Orthorhombic KNa2SbS2Se2 from first principles

KNa2SbS2Se2 was modelled from Na3NbS2Se2 (Fmm2; itself a constructed crystal) by replacing Nb by Sb, then replacing 33.3% of the Na by K in an ordered pattern.

The geometry is from r2SCAN (our DFT code, 500 eV cutoff) under symmetry constraints. Single-point runs followed with the hybrid HSE06 (our DFT code). Values from PBEsol (our DFT code) and the machine-learned potential PET-OMAD-S+D3(BJ) follow a separate relaxation.

Computing times, on virtual CPUs of a shared AMD EPYC server
Method | k-points | One run
r2SCAN (our DFT code) | 5×5×5 | 89 s on 1 CPU
PBEsol (our DFT code) | 5×5×5 | 63 s on 1 CPU
MN15-L (VASP) | 5×5×5 | not given
r2SCAN+D3(BJ)-ATM (our DFT code) | 5×5×5 | 42 s on 1 CPU
HSE06 (our DFT code) | 3×3×3 | 70 s on 1 CPU
HSE12s (VASP) | 3×3×3 | not given
PET-OMAD-S+D3(BJ) | n/a | under 1 s on 1 CPU
One run is the wall time to compute the 8-atom cell from scratch, at fixed geometry with those k-points, plus any analysis of its bands, orbitals and charges, which differs between methods.

Spin-orbit coupling is left out of the properties listed below, though the crystal holds Sb. The formation energy's elemental references include the S8 molecule.

The crystal is orthorhombic (Fmm2). Its primitive cell in extended XYZ format, in Å:
8
Lattice="0 5.4614 4.111 4.8546 0 4.111 4.8546 5.4614 0" pbc="T T T"
K 4.855 5.461 0.129
Na 2.427 2.731 3.118
Na 7.282 8.192 7.229
S 6.752 5.461 2.791
S 2.957 5.461 2.791
Se 4.855 3.307 5.423
Se 4.855 7.616 5.423
Sb 4.855 5.461 4.164

At 0 K, r2SCAN finds no imaginary vibration at the zone centre.

Property | r2SCAN | HSE06 | PBEsol | PET-OMAD-S+D3(BJ)
Band gap (eV) | 2.11 | 2.75 | 1.59 | n/a
Formation energy (eV/atom) | −0.990 | n/a | −0.801 | −0.861
Volume per atom (Å³) | 27.25 | n/a | 26.25 | 24.00
Mean static permittivity | 9.0 | n/a | 10.0 | n/a
Bulk modulus (GPa) | n/a | n/a | 18 | 25
Harmonic-mean electron mass (m_e) | 0.937 | n/a | 0.782 | n/a
Harmonic-mean hole mass (m_e) | 1.22 | n/a | 1.08 | n/a

In r2SCAN the gap is direct; the valence edge is mainly Se p; the conduction edge is mainly Se p, Sb s and S p.